Relaxed structures: F-43m BeS(110) on R-3c Al2O3(01-12)

3 cells of BeS(110) on 2 of Al2O3(01-12), with [001] along [2-1-10]; the film is strained by −0.9% and −2.4% in the plane and +1.1% along its normal. The learned potential PET-MAD placed the film on the substrate, for up to three pairs of terminations. DFT then relaxed up to 6 Å on each side of the interface, with the rest of the substrate held and the rest of the film rigid, and the same atoms of each slab alone.

The strained slab of F-43m BeS(110) alone (33 Be and 33 S atoms), relaxed in r2SCAN+rVV10:
66
Lattice="4.7491 0 0 0 10.229 0 0 0 30.72" pbc="T T F"
S 1.507 1.573 6.568
S 1.508 4.982 6.569
S 1.508 8.392 6.569
Be 2.452 3.277 7.047
Be 2.452 6.687 7.048
Be 2.453 10.097 7.047
Be 0.402 1.573 8.348
Be 0.402 4.983 8.349
Be 0.402 8.392 8.348
S 3.948 3.278 8.423
S 3.948 6.687 8.424
S 3.949 10.097 8.423
S 1.563 1.572 10.137
S 1.564 4.982 10.137
S 1.563 8.392 10.137
Be 2.766 3.277 10.166
Be 2.766 6.687 10.166
Be 2.766 10.097 10.166
Be 0.398 1.572 11.881
S 3.949 3.278 11.881
Be 0.398 4.982 11.881
S 3.949 6.688 11.881
Be 0.398 8.391 11.881
S 3.949 10.097 11.881
S 1.575 1.573 13.621
Be 2.772 3.277 13.62
S 1.575 4.983 13.621
Be 2.772 6.687 13.62
S 1.575 8.392 13.621
Be 2.772 10.096 13.62
Be 0.398 1.572 15.36
S 3.949 3.278 15.36
Be 0.398 4.982 15.36
S 3.949 6.688 15.36
Be 0.398 8.391 15.36
S 3.949 10.097 15.36
S 1.575 1.573 17.1
Be 2.772 3.277 17.099
S 1.575 4.983 17.1
Be 2.772 6.687 17.099
S 1.575 8.392 17.1
Be 2.772 10.096 17.099
Be 0.398 1.572 18.839
S 3.949 3.278 18.839
Be 0.398 4.982 18.839
S 3.949 6.688 18.839
Be 0.398 8.391 18.839
S 3.949 10.097 18.839
Be 2.767 3.276 20.548
Be 2.767 6.686 20.548
Be 2.767 10.096 20.548
S 1.566 1.572 20.584
S 1.566 4.981 20.584
S 1.566 8.391 20.584
S 3.949 3.277 22.29
S 3.949 6.686 22.29
S 3.949 10.096 22.29
Be 0.399 1.571 22.358
Be 0.399 4.981 22.358
Be 0.399 8.39 22.358
Be 2.432 3.275 23.644
Be 2.432 6.685 23.644
Be 2.432 10.095 23.644
S 1.499 1.57 24.142
S 1.499 4.98 24.142
S 1.499 8.389 24.142
